Relaxed structures from a DFT study of the aqueous equilibrium [Cr(H2O)6]²⁺ ⇌ [Cr(OH)(H2O)4]⁺ + H2O + H⁺

They can include metastable forms and fragments. Learned potentials proposed many of the starting structures.

A dissolved species (1 Cr, 12 H and 6 O atoms, charge +2, quintet), relaxed in B3LYP-D4 in a continuum of water:
19
pbc="F F F"
Cr 0.096 0.01 -0.051
O -0.346 -1.573 1.721
O 1.246 -1.463 -0.992
O 1.825 0.666 0.937
O -1.608 -0.589 -1.106
O 0.639 1.515 -1.857
O -0.98 1.503 0.943
H -0.056 -1.304 2.607
H -1.271 -1.843 1.834
H 1.028 -2.391 -0.804
H 1.354 -1.404 -1.956
H 1.708 1.157 1.767
H 2.527 0.015 1.105
H -1.658 -1.512 -1.405
H -2.478 -0.382 -0.725
H -0.113 1.841 -2.377
H 1.132 2.312 -1.606
H -1.682 1.221 1.554
H -1.362 2.221 0.411

A dissolved species (1 Cr, 10 H and 5 O atoms, charge +2, quintet), relaxed in B3LYP-D4 in a continuum of water:
16
pbc="F F F"
Cr 0.147 -0.364 -0.253
O -0.404 -1.544 1.349
O 0.826 0.503 -2.002
O -1.643 -0.774 -1.213
O 2.048 -0.134 0.538
O -0.708 1.619 0.613
H 1.592 1.1 -1.959
H -1.899 -1.704 -1.333
H 2.507 -0.925 0.87
H -0.289 2.446 0.326
H 0.035 -1.403 2.204
H -2.437 -0.319 -0.884
H -0.771 1.689 1.579
H 2.165 0.548 1.221
H 0.18 0.923 -2.594
H -1.35 -1.661 1.54

A dissolved species (1 Cr, 8 H and 4 O atoms, charge +2, quintet), relaxed in B3LYP-D4 in a continuum of water:
13
pbc="F F F"
Cr 0.03 -0.105 0.074
O 0.162 -1.354 -1.532
O -0.074 1.05 1.752
O 2.025 0.297 -0.065
O -1.942 -0.579 0.288
H -0.933 1.383 2.062
H 0.893 -1.258 -2.166
H 2.486 0.21 -0.917
H -2.542 0.04 0.739
H -0.633 -1.569 -2.049
H -2.439 -0.96 -0.456
H 2.393 1.083 0.374
H 0.572 1.762 1.896

A dissolved species (1 Cr, 12 H and 6 O atoms, charge +2, quintet), relaxed in B3LYP-D4 in a continuum of water:
19
pbc="F F F"
Cr 0.038 -0.011 -0.049
O 1.378 -0.471 -1.59
O 1.517 1.786 0.596
O -1.3 0.448 1.493
O 1.099 -1.312 1.203
O -1.361 -1.823 -0.811
O -1.02 1.288 -1.308
H 1.981 0.231 -1.885
H 1.014 -0.868 -2.399
H 1.109 2.665 0.658
H 1.978 1.667 1.442
H -1.904 -0.255 1.786
H -0.934 0.841 2.303
H 0.625 -1.703 1.956
H 1.584 -2.042 0.783
H -1.464 -2.566 -0.195
H -2.267 -1.577 -1.057
H -0.532 1.708 -2.036
H -1.543 1.993 -0.892

A dissolved species (1 Cr, 12 H and 6 O atoms, charge +2, quintet), relaxed in B3LYP-D4 in a continuum of water:
19
pbc="F F F"
Cr 0.077 0.034 0.018
O 2.162 -0.879 0.829
O 0.647 -0.496 -1.925
O -1.949 1.068 -0.785
O -0.901 -1.799 0.27
O -0.418 0.526 1.992
O 1.068 1.861 -0.233
H -1.703 -1.955 -0.257
H 0.86 0.221 -2.545
H -0.521 1.466 2.217
H -2.73 0.973 -0.218
H 2.57 -1.561 0.272
H 1.873 2.003 0.293
H -1.176 0.069 2.392
H 0.547 2.677 -0.149
H -2.246 0.786 -1.664
H 0.078 -1.115 -2.413
H 2.131 -1.271 1.716
H -0.368 -2.608 0.189

A dissolved species (1 Cr, 10 H and 5 O atoms, charge +2, quintet), relaxed in B3LYP-D4 in a continuum of water:
16
pbc="F F F"
Cr 0.217 0.396 -0.094
O -1.619 1.325 0.055
O 0.681 0.93 1.854
O -0.075 0.056 -2.116
O 2.184 -0.194 -0.333
O -0.508 -1.706 0.582
H -0.318 0.811 -2.68
H 2.408 -0.799 -1.06
H -2.05 1.381 0.924
H 0.277 0.406 2.567
H -1.445 -1.923 0.449
H 0.578 1.861 2.116
H -0.676 -0.667 -2.367
H -0.02 -2.473 0.242
H -2.314 1.097 -0.585
H 2.677 -0.501 0.446

A dissolved species (1 Cr, 12 H and 6 O atoms, charge +2, quintet), relaxed in B3LYP-D4 in a continuum of water:
19
pbc="F F F"
Cr 0.083 0.013 -0.003
O 1.709 1.482 -1.018
O -1.506 -1.475 1.045
O 0.328 -1.401 -1.527
O -0.096 1.381 1.569
O -1.422 0.979 -1.086
O 1.652 -0.911 1.035
H 2.598 1.105 -1.114
H 1.483 1.811 -1.902
H -2.416 -1.148 1.121
H -1.275 -1.776 1.938
H 0.592 -1.083 -2.406
H -0.397 -2.031 -1.677
H 0.119 2.31 1.382
H -0.934 1.395 2.061
H -2.046 1.544 -0.6
H -1.96 0.449 -1.698
H 1.693 -0.784 1.997
H 1.796 -1.86 0.882

A dissolved species (1 Cr, 10 H and 5 O atoms, charge +2, quintet), relaxed in B3LYP-D4 in a continuum of water:
16
pbc="F F F"
Cr 0.156 -0.364 -0.212
O -0.395 -1.501 1.422
O 0.84 0.441 -1.987
O -1.601 -0.91 -1.154
O 2.031 -0.041 0.601
O -0.726 1.66 0.586
H 1.466 1.184 -1.946
H -2.332 -1.247 -0.608
H 2.805 -0.414 0.146
H -0.085 2.368 0.758
H 0.08 -1.374 2.261
H -2.002 -0.289 -1.786
H -1.257 1.601 1.397
H 2.164 -0.216 1.547
H 0.193 0.669 -2.676
H -1.338 -1.568 1.65

A dissolved species (1 Cr, 10 H and 5 O atoms, charge +2, quintet), relaxed in B3LYP-D4 in a continuum of water:
16
pbc="F F F"
Cr 0.139 -0.356 -0.246
O -0.412 -1.525 1.364
O 0.818 0.493 -2.003
O -1.656 -0.752 -1.203
O 2.042 -0.13 0.541
O -0.709 1.624 0.634
H 1.604 1.065 -1.972
H -1.773 -1.626 -1.615
H 2.464 -0.902 0.956
H -0.324 2.455 0.314
H 0.012 -1.363 2.223
H -2.476 -0.579 -0.71
H -0.727 1.71 1.601
H 2.18 0.611 1.156
H 0.177 0.934 -2.585
H -1.358 -1.66 1.545

A dissolved species with 12 outer waters (1 Cr, 36 H and 18 O atoms, charge +2, quintet), relaxed in B3LYP-D4 in a continuum of water:
55
pbc="F F F"
Cr 0.231 -0.092 -0.138
O 1.664 -0.464 -1.616
O 1.555 1.977 0.434
O -1.191 0.284 1.326
O 1.38 -1.173 1.238
O -0.867 -2.224 -1.001
O -0.947 1.057 -1.453
H 2.162 0.325 -1.942
H 1.362 -1.018 -2.384
H 1.043 2.813 0.365
H 1.815 1.861 1.372
H -2.056 -0.188 1.206
H -0.93 0.177 2.284
H 0.904 -1.793 1.855
H 2.137 -1.67 0.831
H -1.169 -2.782 -0.252
H -1.696 -1.86 -1.382
H -0.437 1.646 -2.068
H -1.508 1.689 -0.924
O 2.086 0.893 2.944
H 2.943 0.854 3.394
H 2.034 0.083 2.387
O 2.86 1.92 -1.924
H 2.619 2.036 -0.971
H 3.799 2.137 -2.014
O -2.063 -3.315 1.281
H -2.572 -4.138 1.337
H -2.722 -2.585 1.197
O -3.013 -0.725 -1.892
H -3.551 -0.734 -2.698
H -2.372 0.015 -1.981
O -3.487 -1.03 0.785
H -3.516 -0.902 -0.193
H -4.333 -0.71 1.132
O -2.224 2.707 0.255
H -1.918 2.064 0.925
H -1.498 3.367 0.186
O 0.683 -2.317 -3.259
H 0.118 -2.054 -4.002
H 0.064 -2.491 -2.512
O 0.045 4.17 -0.327
H 0.291 5.104 -0.242
H 0.176 3.933 -1.274
O 3.329 -2.256 -0.263
H 4.222 -1.929 -0.078
H 2.95 -1.626 -0.914
O -0.037 -2.664 2.95
H 0.354 -3.444 3.371
H -0.809 -2.988 2.419
O -0.411 -0.055 3.864
H 0.483 0.337 3.767
H -0.266 -1.019 3.747
O 0.484 2.927 -2.776
H 0.371 3.212 -3.695
H 1.428 2.658 -2.675

A dissolved species with 12 outer waters (1 Cr, 36 H and 18 O atoms, charge +2, quintet), relaxed in B3LYP-D4 in a continuum of water:
55
pbc="F F F"
Cr -0.04 -0.04 0.055
O 0.801 -0.998 -1.628
O 1.983 1.566 0.07
O -0.848 0.94 1.72
O 0.961 -1.376 1.325
O -1.969 -1.565 0.002
O -1.021 1.302 -1.194
H 1.536 -0.447 -2.001
H 0.162 -1.102 -2.382
H 1.703 2.454 0.392
H 2.523 1.189 0.797
H -1.531 0.396 2.184
H -0.183 1.264 2.396
H 0.453 -1.683 2.134
H 1.268 -2.189 0.856
H -1.689 -2.514 -0.022
H -2.5 -1.413 -0.818
H -0.618 1.514 -2.073
H -1.275 2.151 -0.766
O 2.53 0.907 -2.447
H 3.462 0.863 -2.706
H 2.495 1.275 -1.524
O 1.017 1.989 3.296
H 1.789 1.417 3.093
H 1.128 2.768 2.709
O 1.524 -3.355 -0.438
H 2.358 -3.799 -0.652
H 1.412 -2.621 -1.085
O -3.28 -1.142 -2.364
H -3.753 -0.296 -2.38
H -2.487 -1.003 -2.932
O 2.953 0.243 2.304
H 3.788 -0.154 2.593
H 2.364 -0.498 2.028
O -1.559 3.326 0.56
H -2.395 3.784 0.736
H -1.532 2.545 1.159
O -0.896 -0.896 -3.726
H -0.732 -1.413 -4.53
H -0.586 0.021 -3.918
O -2.649 -0.908 2.501
H -2.609 -1.21 1.554
H -3.583 -0.836 2.745
O 0.171 1.615 -3.611
H 0.132 2.417 -4.153
H 1.116 1.486 -3.355
O -0.417 -2.174 3.448
H -0.094 -1.752 4.258
H -1.296 -1.762 3.273
O -1.069 -4.151 0.058
H -1.423 -4.72 -0.642
H -0.12 -4.024 -0.169
O 1.045 3.894 1.213
H 1.387 4.792 1.095
H 0.093 3.92 0.961

A dissolved species with 12 outer waters (1 Cr, 36 H and 18 O atoms, charge +2, quintet), relaxed in B3LYP-D4 in a continuum of water:
55
pbc="F F F"
Cr 0.31 0.246 -0.087
O 1.778 -0.204 -1.494
O 1.752 2.131 0.763
O -1.116 0.729 1.371
O 1.162 -1.151 1.23
O -1.181 -1.582 -0.926
O -0.521 1.632 -1.429
H 1.864 0.496 -2.184
H 1.594 -1.055 -1.962
H 1.113 2.638 1.309
H 2.345 1.659 1.395
H -1.172 0.046 2.085
H -0.923 1.604 1.798
H 0.534 -1.391 1.955
H 1.471 -2.009 0.827
H -1.585 -2.148 -0.227
H -1.911 -1.12 -1.392
H 0.139 1.935 -2.103
H -0.959 2.439 -1.05
O -0.148 -5.143 0.952
H 0.641 -4.614 0.682
H 0.091 -5.54 1.803
O 1.629 2.073 -2.988
H 1.741 2.3 -3.923
H 2.185 2.707 -2.46
O 3.012 3.526 -1.201
H 2.574 3.085 -0.428
H 2.787 4.465 -1.122
O -2.022 -3.207 1.137
H -1.396 -3.979 1.093
H -2.915 -3.583 1.168
O 0.876 -2.619 -2.286
H -0.006 -2.349 -1.917
H 0.715 -3.056 -3.135
O -0.953 -1.479 2.899
H -1.455 -2.17 2.395
H -1.049 -1.68 3.841
O -1.954 3.597 -0.239
H -2.312 4.362 -0.714
H -2.71 2.971 -0.093
O 3.165 0.416 2.382
H 4.047 0.178 2.058
H 2.562 -0.269 2.017
O -2.816 0.249 -2.183
H -3.136 0.261 -3.097
H -2.008 0.809 -2.163
O 1.864 -3.469 0.079
H 2.798 -3.728 0.082
H 1.625 -3.29 -0.865
O -0.459 3.264 2.003
H -1.024 3.615 1.274
H -0.664 3.783 2.795
O -3.601 1.473 0.228
H -3.553 1.044 -0.653
H -2.826 1.098 0.7

A dissolved species with 12 outer waters (1 Cr, 36 H and 18 O atoms, charge +2, quintet), relaxed in B3LYP-D4 in a continuum of water:
55
pbc="F F F"
Cr -0.004 0 -0.021
O 0.945 -0.566 -1.831
O 1.607 1.87 0.288
O -0.953 0.564 1.789
O 1.261 -1.275 1.026
O -1.613 -1.87 -0.336
O -1.267 1.277 -1.066
H 1.591 0.137 -2.097
H 0.322 -0.637 -2.601
H 1.166 2.741 0.448
H 2.164 1.693 1.086
H -1.598 -0.14 2.054
H -0.331 0.636 2.559
H 0.889 -1.71 1.833
H 1.672 -1.977 0.472
H -1.173 -2.737 -0.512
H -2.178 -1.686 -1.127
H -0.892 1.713 -1.873
H -1.674 1.981 -0.511
O -0.316 -4.239 -0.823
H 0.611 -3.91 -0.883
H -0.327 -4.826 -0.052
O 3.003 1.331 2.584
H 3.65 0.619 2.472
H 2.271 0.932 3.11
O 0.759 0.371 3.874
H 0.6 -0.602 3.893
H 0.52 0.704 4.752
O 2.087 -2.909 -0.997
H 2.971 -3.163 -1.301
H 1.819 -2.119 -1.521
O 2.371 1.679 -2.254
H 2.266 1.86 -1.281
H 3.3 1.832 -2.479
O -0.092 2.219 -3.321
H 0.862 2.188 -3.069
H -0.252 3.094 -3.703
O -3.019 -1.319 -2.623
H -2.286 -0.925 -3.151
H -3.665 -0.605 -2.515
O 0.281 4.249 0.599
H 0.544 4.762 1.378
H -0.622 3.913 0.802
O -0.771 -0.367 -3.913
H -0.609 0.605 -3.932
H -0.533 -0.699 -4.792
O 0.088 -2.216 3.283
H 0.249 -3.087 3.677
H -0.865 -2.188 3.03
O -2.372 -1.688 2.209
H -2.267 -1.866 1.235
H -3.301 -1.844 2.433
O -2.088 2.913 0.96
H -2.975 3.168 1.256
H -1.826 2.121 1.484

A dissolved species with 12 outer waters (1 Cr, 36 H and 18 O atoms, charge +2, quintet), relaxed in B3LYP-D4 in a continuum of water:
55
pbc="F F F"
Cr -0.26 0.381 0.235
O 0.495 -0.097 -1.67
O 1.657 2.132 0.602
O -0.907 0.931 2.166
O 0.836 -1.195 1.05
O -2.175 -1.076 -0.114
O -1.284 2.047 -0.506
H 1.189 0.562 -1.926
H -0.181 -0.042 -2.396
H 1.149 2.822 1.068
H 2.203 1.661 1.269
H -1.707 0.401 2.412
H -0.257 0.76 2.9
H 0.396 -1.638 1.833
H 1.067 -1.894 0.383
H -1.906 -1.995 -0.363
H -2.755 -0.748 -0.845
H -1.004 2.381 -1.395
H -1.16 2.801 0.115
O 3.557 -4.009 -1.839
H 4.37 -3.535 -1.603
H 3.632 -4.156 -2.796
O 2.096 2.051 -2.046
H 3.011 2.149 -2.349
H 2.095 2.202 -1.067
O -1.302 -3.597 -0.69
H -0.362 -3.408 -0.921
H -1.689 -3.988 -1.488
O -0.553 3.631 1.615
H -0.841 2.846 2.127
H -0.921 4.405 2.066
O 1.252 -2.723 -1.099
H 1.156 -1.876 -1.583
H 2.094 -3.146 -1.394
O 2.834 0.271 2.271
H 2.3 -0.397 1.781
H 3.738 -0.075 2.314
O 0.84 0.313 4.126
H 0.929 0.875 4.91
H 1.704 0.352 3.649
O -0.356 -2.113 3.263
H -1.283 -1.834 3.101
H 0.022 -1.384 3.795
O -1.328 0.42 -3.601
H -1.054 1.368 -3.582
H -1.2 0.116 -4.513
O -0.353 2.861 -2.933
H -0.463 3.769 -3.253
H 0.609 2.736 -2.749
O -3.636 -0.145 -2.224
H -2.873 0.124 -2.788
H -4.108 0.678 -2.026
O -2.804 -0.958 2.48
H -3.739 -0.947 2.734
H -2.768 -1.069 1.493

A dissolved species with 12 outer waters (1 Cr, 36 H and 18 O atoms, charge +2, quintet), relaxed in B3LYP-D4 in a continuum of water:
55
pbc="F F F"
Cr -0.051 0.033 -0.1
O 1.043 -0.455 -1.817
O 1.632 1.799 0.449
O -1.161 0.513 1.626
O 1.01 -1.423 0.98
O -1.764 -1.733 -0.581
O -1.115 1.475 -1.181
H 1.664 0.267 -2.088
H 0.513 -0.726 -2.615
H 1.225 2.652 0.741
H 2.138 1.444 1.21
H -1.856 -0.173 1.797
H -0.624 0.541 2.463
H 0.53 -1.868 1.725
H 1.414 -2.124 0.41
H -2.285 -1.812 0.245
H -2.338 -1.294 -1.248
H -0.613 1.996 -1.873
H -1.572 2.133 -0.603
O -2.099 2.969 0.865
H -3 3.26 1.069
H -1.952 2.124 1.351
O 0.332 0.308 3.861
H 1.268 0.378 3.556
H 0.245 0.876 4.641
O -0.512 -1.496 -3.744
H -0.518 -2.385 -3.301
H -0.203 -1.642 -4.65
O 2.671 0.227 2.472
H 3.562 -0.048 2.734
H 2.294 -0.509 1.939
O -2.713 -1.67 2.016
H -3.536 -1.752 2.52
H -1.998 -2.071 2.564
O 0.249 2.858 -3
H 0.052 2.561 -3.901
H 1.165 2.545 -2.815
O -2.786 -0.231 -2.69
H -2.077 -0.648 -3.226
H -2.318 0.494 -2.224
O 2.001 -2.928 -1.03
H 2.922 -3.212 -1.128
H 1.924 -2.064 -1.492
O 2.562 1.751 -2.054
H 2.4 1.866 -1.08
H 3.513 1.855 -2.204
O 0.383 4.14 1.08
H 0.546 4.481 1.972
H -0.559 3.85 1.081
O -0.53 -3.671 -2.088
H 0.393 -3.629 -1.764
H -1.022 -3.097 -1.454
O -0.328 -2.278 3.182
H -0.108 -1.449 3.667
H -0.016 -3.01 3.734
